Relaxed structures: Pm-3m Ca3PN(100) on Pm-3m BaZrO3(100)

4 cells of Ca3PN(100) on 5 of BaZrO3(100), with [010] along [012]; the film is strained by −0.2% and −0.2% in the plane and +0.2% along its normal. The learned potential PET-MAD placed the film on the substrate, for up to three pairs of terminations. DFT then relaxed up to 6 Å on each side of the interface, with the rest of the substrate held and the rest of the film rigid, and the same atoms of each slab alone.

The interface (25 Ba, 60 Ca, 20 N, 75 O, 20 P and 25 Zr atoms), relaxed in r2SCAN+rVV10:
225
Lattice="4.1947 8.3894 0 -8.3894 4.1947 0 0 0 57.6" pbc="T T F"
O -2.106 2.092 6.884
O -6.301 6.287 6.884
O -2.106 6.287 6.884
O 2.089 6.287 6.884
O -2.106 10.481 6.884
Ba -8.383 4.197 7.034
Ba -4.188 4.197 7.034
Ba 0.007 4.197 7.034
Ba -4.188 8.392 7.034
Ba 0.007 8.392 7.034
Zr -2.097 2.097 8.925
Zr -6.291 6.291 8.925
Zr -2.097 6.291 8.925
Zr 2.098 6.291 8.925
Zr -2.097 10.486 8.925
O -0.001 2.091 8.951
O -6.294 4.192 8.951
O -2.1 4.192 8.951
O 2.095 4.192 8.951
O -4.196 6.285 8.951
O -0.001 6.285 8.951
O -2.1 8.387 8.951
O 2.095 8.387 8.951
O -4.196 10.48 8.951
O -0.001 10.48 8.951
Ba 0 -0.001 11.098
O -2.098 2.096 11.075
Ba -4.195 4.194 11.098
Ba 0 4.194 11.098
O -6.293 6.29 11.075
O -2.098 6.29 11.075
O 2.097 6.29 11.075
Ba -4.194 8.389 11.098
Ba 0 8.389 11.098
O -2.098 10.485 11.075
O -4.195 2.097 13.165
Zr -2.097 2.097 13.165
O 0 2.097 13.165
O -6.292 4.195 13.165
O -2.097 4.195 13.165
O 2.097 4.195 13.165
Zr -6.292 6.292 13.165
O -4.195 6.292 13.165
Zr -2.097 6.292 13.165
O 0 6.292 13.165
Zr 2.097 6.292 13.165
O -2.097 8.389 13.165
O 2.097 8.389 13.165
O -4.195 10.487 13.165
Zr -2.097 10.487 13.165
Ba 0 0 15.262
O -2.097 2.097 15.262
Ba -4.195 4.195 15.262
Ba 0 4.195 15.262
O -6.292 6.292 15.262
O -2.097 6.292 15.262
O 2.097 6.292 15.262
Ba -4.195 8.389 15.262
Ba 0 8.389 15.262
O -2.097 10.487 15.262
O -4.195 2.097 17.36
Zr -2.097 2.097 17.36
O 0 2.097 17.36
O -6.292 4.195 17.36
O -2.097 4.195 17.36
O 2.097 4.195 17.36
Zr -6.292 6.292 17.36
O -4.195 6.292 17.36
Zr -2.097 6.292 17.36
O 0 6.292 17.36
Zr 2.097 6.292 17.36
O -2.097 8.389 17.36
O 2.097 8.389 17.36
O -4.195 10.487 17.36
Zr -2.097 10.487 17.36
Ba 0 0 19.457
O -2.097 2.097 19.457
Ba -4.195 4.195 19.457
Ba 0 4.195 19.457
O -6.292 6.292 19.457
O -2.097 6.292 19.457
O 2.097 6.292 19.457
Ba -4.195 8.389 19.457
Ba 0 8.389 19.457
O -2.097 10.487 19.457
O -0.033 2.085 21.517
Zr -6.292 6.296 21.542
Zr 2.125 6.297 21.546
O -6.272 8.408 21.546
O -2.087 8.401 21.547
O 2.086 8.384 21.538
O -4.181 10.502 21.511
Zr -2.104 10.489 21.543
Zr -2.113 2.086 21.56
O -6.275 4.181 21.551
O -2.105 4.178 21.569
O -4.188 6.297 21.575
Zr -2.077 6.287 21.575
O 0.042 6.292 21.569
O -0.021 10.467 21.587
O -6.449 6.296 23.543
Ba 0.02 0.116 23.637
Ba -0.013 4.197 23.633
O -1.983 6.324 23.592
Ba -4.153 8.289 23.607
O -2.184 2.003 23.704
Ba -4.158 4.232 23.654
O 2.274 6.38 23.726
Ba -0.022 8.338 23.682
O -2.22 10.448 23.753
O -4.184 6.244 25.383
O -1.936 4.102 25.576
Zr -6.242 6.381 25.708
Zr 2.182 6.362 25.741
O -6.162 8.491 25.682
Zr -2.155 2.087 25.788
O -0.033 2.158 25.803
O -6.388 4.173 25.759
O 0.146 6.156 25.829
O -2.238 8.418 25.845
O 2.243 8.418 25.762
Zr -2.147 10.469 25.76
Zr -2.018 6.253 25.868
O -4.261 2.267 25.962
O -4.166 10.549 26.467
Ca 0.039 4.155 27.279
Ca -4.461 4.461 27.443
Ca -7.957 4.697 27.543
Ca -4.087 7.834 27.461
N -2.62 5.888 27.654
N -6.093 6.358 27.658
P -1.436 2.115 29.177
Ca -0.557 8.886 29.611
P -5.958 3.516 29.749
Ca -2.047 5.222 29.701
P 0.934 5.735 29.715
Ca -6.521 7.018 29.764
Ca -4.53 10.643 29.768
P -3.464 7.999 30.206
Ca -3.133 2.524 31.773
Ca -8.005 4.875 31.916
N -0.301 8.948 31.924
N -2.412 4.787 32.029
Ca -4.703 5.436 31.968
Ca 1.535 7.481 32.017
N -4.601 11.051 32.034
Ca -0.169 4.026 32.077
N -6.655 6.811 32.079
Ca -2.308 10.275 32.076
Ca -5.296 8.77 32.232
Ca -1.761 7.061 32.252
P -1.389 1.615 34.403
P -5.584 3.712 34.403
Ca -2.438 4.761 34.403
P 0.708 5.81 34.403
Ca -6.633 6.858 34.403
P -3.487 7.907 34.403
Ca -0.341 8.956 34.403
Ca -4.536 11.053 34.403
Ca -3.487 2.664 36.757
Ca -0.341 3.712 36.757
Ca -7.682 4.761 36.757
N -2.438 4.761 36.757
Ca -4.536 5.81 36.757
N -6.633 6.858 36.757
Ca -1.389 6.858 36.757
Ca 1.757 7.907 36.757
Ca -5.584 8.956 36.757
N -0.341 8.956 36.757
Ca -2.438 10.004 36.757
N -4.536 11.053 36.757
P -1.389 1.615 39.112
P -5.584 3.712 39.112
Ca -2.438 4.761 39.112
P 0.708 5.81 39.112
Ca -6.633 6.858 39.112
P -3.487 7.907 39.112
Ca -0.341 8.956 39.112
Ca -4.536 11.053 39.112
Ca -3.487 2.664 41.466
Ca -0.341 3.712 41.466
Ca -7.682 4.761 41.466
N -2.438 4.761 41.466
Ca -4.536 5.81 41.466
N -6.633 6.858 41.466
Ca -1.389 6.858 41.466
Ca 1.757 7.907 41.466
Ca -5.584 8.956 41.466
N -0.341 8.956 41.466
Ca -2.438 10.004 41.466
N -4.536 11.053 41.466
P -1.389 1.615 43.821
P -5.584 3.712 43.821
Ca -2.438 4.761 43.821
P 0.708 5.81 43.821
Ca -6.633 6.858 43.821
P -3.487 7.907 43.821
Ca -0.341 8.956 43.821
Ca -4.536 11.053 43.821
Ca -3.49 2.663 45.893
Ca -7.684 4.76 45.893
Ca -0.328 3.738 46.174
N -2.448 4.741 46.203
Ca -4.523 5.835 46.174
N -6.643 6.839 46.203
Ca 1.725 7.843 46.189
N -0.34 8.96 46.155
Ca -2.47 9.94 46.189
N -4.534 11.057 46.155
Ca -1.387 6.866 46.378
Ca -5.582 8.963 46.378
P -1.371 1.645 48.177
P -5.566 3.742 48.177
Ca -2.586 4.46 48.469
P 0.621 5.651 48.489
Ca -6.781 6.557 48.469
P -3.574 7.748 48.489
Ca -0.048 9.537 48.461
Ca -4.243 11.635 48.461
Ca -1.247 7.159 50.296
Ca -5.442 9.257 50.296
Ca 2.061 8.518 50.748
N -0.307 9.031 50.659
Ca -2.134 10.616 50.748
N -4.502 11.129 50.659

The strained slab of Pm-3m Ca3PN(100) alone (60 Ca, 20 N and 20 P atoms), relaxed in r2SCAN+rVV10:
100
Lattice="4.1947 8.3894 0 -8.3894 4.1947 0 0 0 38.4" pbc="T T F"
Ca -0.034 4.314 7.512
N -2.402 4.79 7.627
Ca -4.255 6.359 7.579
N -6.624 6.901 7.626
Ca -3.351 2.908 7.994
Ca -7.564 5.015 7.99
P -1.541 1.304 9.721
P -5.647 3.587 9.752
Ca -2.143 5.29 9.839
Ca -6.375 7.404 9.839
Ca -0.446 8.648 9.868
Ca -4.703 10.778 9.868
P 0.721 5.821 10.039
P -3.471 7.924 10.107
Ca -3.145 2.499 11.994
Ca -8.006 4.929 11.99
Ca -4.715 5.436 12.05
N -0.35 8.93 12.132
Ca -2.271 10.325 12.111
N -4.539 11.024 12.132
Ca -0.17 4.039 12.247
N -2.428 4.755 12.159
N -6.633 6.858 12.159
Ca 1.606 7.591 12.199
Ca -1.737 7.026 12.383
Ca -5.231 8.773 12.383
P -1.386 1.608 14.525
P -5.581 3.705 14.525
Ca -2.435 4.754 14.525
P 0.711 5.803 14.525
Ca -6.629 6.851 14.525
P -3.483 7.9 14.525
Ca -0.337 8.949 14.525
Ca -4.532 11.046 14.525
Ca -3.483 2.657 16.88
Ca -0.337 3.705 16.88
Ca -7.678 4.754 16.88
N -2.435 4.754 16.88
Ca -4.532 5.803 16.88
N -6.629 6.851 16.88
Ca -1.386 6.851 16.88
Ca 1.76 7.9 16.88
Ca -5.581 8.949 16.88
N -0.337 8.949 16.88
Ca -2.435 9.997 16.88
N -4.532 11.046 16.88
P -1.386 1.608 19.234
P -5.581 3.705 19.234
Ca -2.435 4.754 19.234
P 0.711 5.803 19.234
Ca -6.629 6.851 19.234
P -3.483 7.9 19.234
Ca -0.337 8.949 19.234
Ca -4.532 11.046 19.234
Ca -3.483 2.657 21.589
Ca -0.337 3.705 21.589
Ca -7.678 4.754 21.589
N -2.435 4.754 21.589
Ca -4.532 5.803 21.589
N -6.629 6.851 21.589
Ca -1.386 6.851 21.589
Ca 1.76 7.9 21.589
Ca -5.581 8.949 21.589
N -0.337 8.949 21.589
Ca -2.435 9.997 21.589
N -4.532 11.046 21.589
P -1.386 1.608 23.943
P -5.581 3.705 23.943
Ca -2.435 4.754 23.943
P 0.711 5.803 23.943
Ca -6.629 6.851 23.943
P -3.483 7.9 23.943
Ca -0.337 8.949 23.943
Ca -4.532 11.046 23.943
Ca -3.486 2.656 26.015
Ca -7.681 4.753 26.015
Ca -0.325 3.731 26.297
N -2.444 4.734 26.326
Ca -4.519 5.828 26.297
N -6.639 6.832 26.326
Ca 1.728 7.836 26.312
N -0.336 8.953 26.278
Ca -2.467 9.933 26.312
N -4.531 11.05 26.278
Ca -1.384 6.859 26.501
Ca -5.579 8.956 26.501
P -1.368 1.638 28.299
P -5.562 3.735 28.299
Ca -2.583 4.453 28.592
P 0.625 5.644 28.611
Ca -6.778 6.551 28.592
P -3.57 7.741 28.611
Ca -0.044 9.53 28.584
Ca -4.239 11.628 28.584
Ca -1.244 7.153 30.419
Ca -5.439 9.25 30.419
N -0.304 9.024 30.782
N -4.498 11.122 30.782
Ca 2.065 8.511 30.871
Ca -2.13 10.609 30.871

The interface (25 Ba, 60 Ca, 20 N, 75 O, 20 P and 25 Zr atoms), relaxed in r2SCAN+rVV10:
225
Lattice="4.1947 8.3894 0 -8.3894 4.1947 0 0 0 57.6" pbc="T T F"
O -2.106 2.092 6.914
O -6.301 6.287 6.914
O -2.106 6.287 6.914
O 2.089 6.287 6.914
O -2.106 10.481 6.914
Ba -8.383 4.197 7.064
Ba -4.188 4.197 7.064
Ba 0.007 4.197 7.064
Ba -4.188 8.392 7.064
Ba 0.007 8.392 7.064
Zr -2.097 2.097 8.956
O -0.001 2.091 8.982
O -6.294 4.192 8.982
O -2.1 4.192 8.982
O 2.095 4.192 8.982
Zr -6.291 6.291 8.956
O -4.196 6.285 8.982
Zr -2.097 6.291 8.956
O -0.001 6.285 8.982
Zr 2.098 6.291 8.956
O -2.1 8.387 8.982
O 2.095 8.387 8.982
O -4.196 10.48 8.982
Zr -2.097 10.486 8.956
O -0.001 10.48 8.982
Ba 0 -0.001 11.129
O -2.098 2.096 11.106
Ba -4.195 4.194 11.129
Ba 0 4.194 11.129
O -6.293 6.29 11.106
O -2.098 6.29 11.106
O 2.097 6.29 11.106
Ba -4.194 8.389 11.129
Ba 0 8.389 11.129
O -2.098 10.485 11.106
O -4.195 2.097 13.196
Zr -2.097 2.097 13.196
O 0 2.097 13.196
O -6.292 4.195 13.196
O -2.097 4.195 13.196
O 2.097 4.195 13.196
Zr -6.292 6.292 13.196
O -4.195 6.292 13.196
Zr -2.097 6.292 13.196
O 0 6.292 13.196
Zr 2.097 6.292 13.196
O -2.097 8.389 13.196
O 2.097 8.389 13.196
O -4.195 10.487 13.196
Zr -2.097 10.487 13.196
Ba 0 0 15.293
O -2.097 2.097 15.293
Ba -4.195 4.195 15.293
Ba 0 4.195 15.293
O -6.292 6.292 15.293
O -2.097 6.292 15.293
O 2.097 6.292 15.293
Ba -4.195 8.389 15.293
Ba 0 8.389 15.293
O -2.097 10.487 15.293
O -4.195 2.097 17.391
Zr -2.097 2.097 17.391
O 0 2.097 17.391
O -6.292 4.195 17.391
O -2.097 4.195 17.391
O 2.097 4.195 17.391
Zr -6.292 6.292 17.391
O -4.195 6.292 17.391
Zr -2.097 6.292 17.391
O 0 6.292 17.391
Zr 2.097 6.292 17.391
O -2.097 8.389 17.391
O 2.097 8.389 17.391
O -4.195 10.487 17.391
Zr -2.097 10.487 17.391
Ba 0 0 19.488
O -2.097 2.097 19.488
Ba -4.195 4.195 19.488
Ba 0 4.195 19.488
O -6.292 6.292 19.488
O -2.097 6.292 19.488
O 2.097 6.292 19.488
Ba -4.195 8.389 19.488
Ba 0 8.389 19.488
O -2.097 10.487 19.488
Zr -2.082 2.138 21.538
O -6.302 4.184 21.489
O -2.074 4.188 21.467
O -0.015 2.1 21.555
O 2.061 4.201 21.595
Zr -6.313 6.262 21.618
O -4.208 6.316 21.576
Zr -2.115 6.293 21.581
O 0.004 6.316 21.613
Zr 2.113 6.298 21.575
O -2.076 8.39 21.629
O 2.132 8.41 21.591
O -4.18 10.464 21.598
Zr -2.09 10.487 21.597
O 0.022 10.474 21.624
Ba 0.05 4.228 23.636
O -2.188 5.987 23.632
Ba 0.145 8.404 23.582
Ba -8.332 4.182 23.701
O -6.364 6.171 23.684
O 2.135 6.316 23.671
Ba -4.397 8.309 23.665
O -2.063 10.774 23.708
O -1.955 2.224 23.762
Ba -4.312 4.297 23.798
O -2.106 8.414 24.836
O -0.029 6.433 25.504
Zr -2.068 6.523 25.596
Zr -2.059 2.212 25.721
O 1.948 4.118 25.71
Zr -2.129 10.315 25.697
O -4.161 6.124 25.799
Zr 2.049 6.157 25.785
O -4.208 10.467 25.79
O 2.194 8.478 25.886
O 0.04 10.374 25.926
O -6.453 4.062 26.074
O -1.981 4.266 26.117
Zr -6.212 6.245 26.29
O -0.107 2.061 26.451
Ca -4.228 12.277 27.35
Ca 0.402 8.59 27.479
Ca -0.209 4.15 27.728
P -2.306 8.164 27.786
Ca -3.576 5.389 28.119
N -5.843 6.443 28.249
P 1.616 6.217 28.295
Ca -4.854 8.576 28.724
N -1.758 4.779 29.419
N -3.627 11.669 29.621
Ca -1.779 10.161 29.746
Ca -0.747 6.832 29.807
N 0.536 9.257 29.755
Ca -6.789 5.186 30.066
Ca -2.523 2.809 30.258
Ca 2.477 7.882 30.257
P -4.826 3.917 32.149
Ca -1.74 5.102 32.071
Ca 0.188 9.156 32.145
Ca -3.68 11.209 32.107
P -0.509 1.874 32.225
Ca -5.918 7.46 32.188
P -2.745 8.243 32.202
P 1.398 6.156 32.413
Ca -2.755 2.988 34.452
Ca 0.391 4.037 34.452
Ca -6.95 5.085 34.452
N -1.706 5.086 34.452
Ca -3.804 6.134 34.452
N -5.901 7.183 34.452
Ca -0.658 7.183 34.452
Ca 2.489 8.232 34.452
Ca -4.852 9.28 34.452
N 0.391 9.28 34.452
Ca -1.706 10.329 34.452
N -3.804 11.377 34.452
P -0.658 1.939 36.806
P -4.852 4.037 36.806
Ca -1.706 5.086 36.806
P 1.44 6.134 36.806
Ca -5.901 7.183 36.806
P -2.755 8.232 36.806
Ca 0.391 9.28 36.806
Ca -3.804 11.377 36.806
Ca -2.755 2.988 39.161
Ca 0.391 4.037 39.161
Ca -6.95 5.085 39.161
N -1.706 5.086 39.161
Ca -3.804 6.134 39.161
N -5.901 7.183 39.161
Ca -0.658 7.183 39.161
Ca 2.489 8.232 39.161
Ca -4.852 9.28 39.161
N 0.391 9.28 39.161
Ca -1.706 10.329 39.161
N -3.804 11.377 39.161
P -0.658 1.939 41.515
P -4.852 4.037 41.515
Ca -1.706 5.086 41.515
P 1.44 6.134 41.515
Ca -5.901 7.183 41.515
P -2.755 8.232 41.515
Ca 0.391 9.28 41.515
Ca -3.804 11.377 41.515
Ca -2.755 2.988 43.87
Ca 0.391 4.037 43.87
Ca -6.95 5.085 43.87
N -1.706 5.086 43.87
Ca -3.804 6.134 43.87
N -5.901 7.183 43.87
Ca -0.658 7.183 43.87
Ca 2.489 8.232 43.87
Ca -4.852 9.28 43.87
N 0.391 9.28 43.87
Ca -1.706 10.329 43.87
N -3.804 11.377 43.87
P -0.632 1.991 46.062
P -4.827 4.088 46.062
P 1.391 6.037 46.095
P -2.803 8.134 46.095
Ca -1.77 4.961 46.175
Ca -5.964 7.059 46.175
Ca 0.488 9.47 46.277
Ca -3.707 11.567 46.277
Ca -0.64 7.224 48.017
Ca -4.834 9.321 48.017
Ca 0.334 3.922 48.349
Ca -3.861 6.019 48.349
N -1.637 5.218 48.619
N -5.832 7.315 48.619
N 0.353 9.2 48.59
N -3.841 11.298 48.59
Ca -2.805 2.883 48.75
Ca -7 4.98 48.75
Ca 2.53 8.308 49.266
Ca -1.665 10.405 49.266
P -0.49 2.274 50.512
P -4.685 4.371 50.512
Ca -1.876 4.754 50.874
Ca -6.07 6.851 50.874

The strained slab of Pm-3m Ca3PN(100) alone (60 Ca, 20 N and 20 P atoms), relaxed in r2SCAN+rVV10:
100
Lattice="4.1947 8.3894 0 -8.3894 4.1947 0 0 0 38.4" pbc="T T F"
Ca 0.227 8.854 7.456
Ca -3.967 10.951 7.456
P 1.616 6.388 7.822
P -2.579 8.485 7.822
Ca 0.459 4.073 9.183
Ca -3.736 6.17 9.183
Ca -0.696 7.006 9.592
Ca -4.891 9.104 9.592
N 0.459 9.316 9.696
N -3.736 11.414 9.696
N -1.736 4.927 9.775
N -5.931 7.024 9.775
Ca 2.43 8.015 9.993
Ca -1.765 10.113 9.993
Ca -2.732 2.935 10.294
Ca -6.927 5.032 10.294
Ca -1.611 5.176 12.093
Ca -5.806 7.274 12.093
P -0.707 1.742 12.219
P -4.902 3.839 12.219
P 1.466 6.087 12.238
P -2.729 8.184 12.238
Ca 0.338 9.074 12.19
Ca -3.857 11.171 12.19
Ca -2.751 2.897 14.491
Ca 0.395 3.946 14.491
Ca -6.945 4.995 14.491
N -1.702 4.995 14.491
Ca -3.799 6.043 14.491
N -5.897 7.092 14.491
Ca -0.653 7.092 14.491
Ca 2.493 8.141 14.491
Ca -4.848 9.19 14.491
N 0.395 9.19 14.491
Ca -1.702 10.238 14.491
N -3.799 11.287 14.491
P -0.653 1.849 16.846
P -4.848 3.946 16.846
Ca -1.702 4.995 16.846
P 1.444 6.043 16.846
Ca -5.897 7.092 16.846
P -2.751 8.141 16.846
Ca 0.395 9.19 16.846
Ca -3.799 11.287 16.846
Ca -2.751 2.897 19.2
Ca 0.395 3.946 19.2
Ca -6.945 4.995 19.2
N -1.702 4.995 19.2
Ca -3.799 6.043 19.2
N -5.897 7.092 19.2
Ca -0.653 7.092 19.2
Ca 2.493 8.141 19.2
Ca -4.848 9.19 19.2
N 0.395 9.19 19.2
Ca -1.702 10.238 19.2
N -3.799 11.287 19.2
P -0.653 1.849 21.555
P -4.848 3.946 21.555
Ca -1.702 4.995 21.555
P 1.444 6.043 21.555
Ca -5.897 7.092 21.555
P -2.751 8.141 21.555
Ca 0.395 9.19 21.555
Ca -3.799 11.287 21.555
Ca -2.751 2.897 23.909
Ca 0.395 3.946 23.909
Ca -6.945 4.995 23.909
N -1.702 4.995 23.909
Ca -3.799 6.043 23.909
N -5.897 7.092 23.909
Ca -0.653 7.092 23.909
Ca 2.493 8.141 23.909
Ca -4.848 9.19 23.909
N 0.395 9.19 23.909
Ca -1.702 10.238 23.909
N -3.799 11.287 23.909
P -0.628 1.901 26.101
P -4.823 3.998 26.101
P 1.396 5.946 26.134
P -2.799 8.044 26.134
Ca -1.765 4.871 26.214
Ca -5.96 6.968 26.214
Ca 0.492 9.379 26.317
Ca -3.702 11.477 26.317
Ca -0.635 7.133 28.057
Ca -4.83 9.231 28.057
Ca 0.339 3.831 28.389
Ca -3.856 5.928 28.389
N 0.358 9.11 28.63
N -3.837 11.207 28.63
N -1.633 5.127 28.658
N -5.828 7.225 28.658
Ca -2.8 2.792 28.789
Ca -6.995 4.889 28.789
Ca 2.534 8.217 29.306
Ca -1.66 10.315 29.306
P -0.486 2.183 30.551
P -4.681 4.28 30.551
Ca -1.871 4.663 30.914
Ca -6.066 6.761 30.914

The interface (25 Ba, 60 Ca, 20 N, 75 O, 20 P and 25 Zr atoms), relaxed in r2SCAN+rVV10:
225
Lattice="4.1947 8.3894 0 -8.3894 4.1947 0 0 0 57.6" pbc="T T F"
Zr -2.099 2.093 6.718
O 0.002 2.095 6.691
O -6.289 4.192 6.692
O -2.094 4.192 6.692
Zr -6.294 6.288 6.718
O -4.192 6.289 6.691
Zr -2.099 6.288 6.718
O 0.002 6.289 6.691
Zr 2.096 6.288 6.718
O -6.289 8.387 6.692
O -2.094 8.387 6.692
O 2.101 8.387 6.692
O -4.192 10.484 6.691
Zr -2.099 10.483 6.718
O 0.002 10.484 6.691
Ba -4.197 4.192 8.626
Ba -0.002 4.192 8.626
Ba -4.197 8.387 8.626
Ba -0.002 8.387 8.626
Ba 4.193 8.387 8.626
O -2.095 2.096 8.701
O -6.29 6.29 8.701
O -2.095 6.29 8.701
O 2.1 6.291 8.701
O -2.095 10.485 8.701
Zr -2.1 2.096 10.821
O 0.001 2.095 10.812
O -6.289 4.194 10.813
O -2.094 4.194 10.813
Zr -6.294 6.291 10.821
O -4.193 6.289 10.812
Zr -2.1 6.291 10.821
O 0.001 6.289 10.812
Zr 2.095 6.291 10.821
O -6.289 8.388 10.813
O -2.094 8.388 10.813
O 2.1 8.388 10.813
O -4.193 10.484 10.812
Zr -2.1 10.486 10.821
O 0.001 10.484 10.812
Ba 0 0 12.896
O -2.097 2.097 12.896
Ba -4.195 4.195 12.896
Ba 0 4.195 12.896
O -6.292 6.292 12.896
O -2.097 6.292 12.896
O 2.097 6.292 12.896
Ba -4.195 8.389 12.896
Ba 0 8.389 12.896
O -2.097 10.487 12.896
O -4.195 2.097 14.993
Zr -2.097 2.097 14.993
O 0 2.097 14.993
O -6.292 4.195 14.993
O -2.097 4.195 14.993
O 2.097 4.195 14.993
Zr -6.292 6.292 14.993
O -4.195 6.292 14.993
Zr -2.097 6.292 14.993
O 0 6.292 14.993
Zr 2.097 6.292 14.993
O -2.097 8.389 14.993
O 2.097 8.389 14.993
O -4.195 10.487 14.993
Zr -2.097 10.487 14.993
Ba 0 0 17.091
O -2.097 2.097 17.091
Ba -4.195 4.195 17.091
Ba 0 4.195 17.091
O -6.292 6.292 17.091
O -2.097 6.292 17.091
O 2.097 6.292 17.091
Ba -4.195 8.389 17.091
Ba 0 8.389 17.091
O -2.097 10.487 17.091
O -4.195 2.097 19.188
Zr -2.097 2.097 19.188
O 0 2.097 19.188
O -6.292 4.195 19.188
O -2.097 4.195 19.188
O 2.097 4.195 19.188
Zr -6.292 6.292 19.188
O -4.195 6.292 19.188
Zr -2.097 6.292 19.188
O 0 6.292 19.188
Zr 2.097 6.292 19.188
O -2.097 8.389 19.188
O 2.097 8.389 19.188
O -4.195 10.487 19.188
Zr -2.097 10.487 19.188
O 2.132 6.283 21.25
O -2.11 2.129 21.285
Ba -4.196 4.184 21.254
Ba -0.011 4.191 21.254
O -6.301 6.278 21.277
O -2.115 6.294 21.295
Ba -4.196 8.396 21.264
Ba 0.012 8.395 21.256
O -2.105 10.485 21.311
Ba -4.197 12.577 21.259
O 2.148 8.376 23.24
O -0.005 6.368 23.309
O -6.237 8.4 23.281
Zr -2.103 2.06 23.421
O -0.014 2.08 23.383
O -6.31 4.203 23.407
O -2.081 4.181 23.427
Zr -6.323 6.309 23.386
O -4.194 6.315 23.394
Zr -2.091 6.288 23.409
Zr 2.097 6.288 23.374
O -0.007 10.421 23.352
O -4.171 10.48 23.44
Zr -2.087 10.484 23.448
O -2.133 8.397 23.475
Ba -4.229 4.274 25.204
Ba 0.079 4.222 25.322
Ba 0 8.31 25.321
Ba 4.116 8.262 25.34
O 2.097 6.388 25.4
O -6.334 6.502 25.445
Ba -4.224 8.368 25.375
O -2.218 1.739 25.488
O -2.033 6.325 25.51
O -2.032 10.593 25.602
Ca -2.174 5.386 27.624
N -0.617 3.597 27.659
N -4.595 4.972 27.661
Ca -6.494 6.39 27.695
Ca -1.912 1.865 27.76
Ca -5.707 3.051 27.887
P -8.061 4.128 29.403
Ca -0.142 3.657 29.845
Ca 1.606 6.996 29.822
Ca -4.391 5.404 29.909
Ca -2.714 9.001 29.946
P 0.255 10.27 29.91
P -5.609 8.227 30.025
P -1.499 6.307 30.258
Ca -1.197 0.803 31.931
Ca -6.061 3.181 32.02
N 1.642 7.214 32.128
N -0.477 3.058 32.187
Ca -2.767 3.685 32.166
N -4.699 5.105 32.226
Ca -0.344 8.558 32.17
N -2.635 9.322 32.196
Ca -6.61 6.515 32.252
Ca -4.876 10.002 32.274
Ca 0.202 5.329 32.416
Ca -3.332 7.054 32.412
P -3.634 1.987 34.566
Ca -0.488 3.035 34.566
P -7.829 4.084 34.566
Ca -4.683 5.133 34.566
P -1.537 6.181 34.566
Ca 1.61 7.23 34.566
P -5.731 8.278 34.566
Ca -2.585 9.327 34.566
Ca -1.537 0.938 36.92
Ca -5.731 3.035 36.92
N -0.488 3.035 36.92
Ca -2.585 4.084 36.92
N -4.683 5.133 36.92
Ca 0.561 5.133 36.92
Ca -6.78 6.181 36.92
Ca -3.634 7.23 36.92
N 1.61 7.23 36.92
Ca -0.488 8.278 36.92
N -2.585 9.327 36.92
Ca -4.683 10.376 36.92
P -3.634 1.987 39.275
Ca -0.488 3.035 39.275
P -7.829 4.084 39.275
Ca -4.683 5.133 39.275
P -1.537 6.181 39.275
Ca 1.61 7.23 39.275
P -5.731 8.278 39.275
Ca -2.585 9.327 39.275
Ca -1.537 0.938 41.63
Ca -5.731 3.035 41.63
N -0.488 3.035 41.63
Ca -2.585 4.084 41.63
N -4.683 5.133 41.63
Ca 0.561 5.133 41.63
Ca -6.78 6.181 41.63
Ca -3.634 7.23 41.63
N 1.61 7.23 41.63
Ca -0.488 8.278 41.63
N -2.585 9.327 41.63
Ca -4.683 10.376 41.63
P -3.634 1.987 43.984
Ca -0.488 3.035 43.984
P -7.829 4.084 43.984
Ca -4.683 5.133 43.984
P -1.537 6.181 43.984
Ca 1.61 7.23 43.984
P -5.731 8.278 43.984
Ca -2.585 9.327 43.984
Ca -1.539 0.937 46.056
Ca -5.734 3.034 46.056
Ca -2.572 4.109 46.337
Ca -6.767 6.207 46.337
N 1.611 7.234 46.319
N -2.584 9.331 46.319
N -0.497 3.016 46.367
N -4.692 5.113 46.367
Ca -0.52 8.214 46.353
Ca -4.715 10.312 46.353
Ca 0.563 5.14 46.542
Ca -3.632 7.237 46.542
P -3.615 2.016 48.34
P -7.81 4.114 48.34
Ca -0.636 2.734 48.632
Ca -4.831 4.832 48.632
Ca 1.902 7.812 48.624
Ca -2.292 9.909 48.624
P -1.623 6.022 48.652
P -5.818 8.12 48.652
Ca 0.703 5.434 50.459
Ca -3.492 7.531 50.459
N 1.643 7.306 50.822
N -2.552 9.403 50.822
Ca -0.183 8.89 50.912
Ca -4.378 10.987 50.912
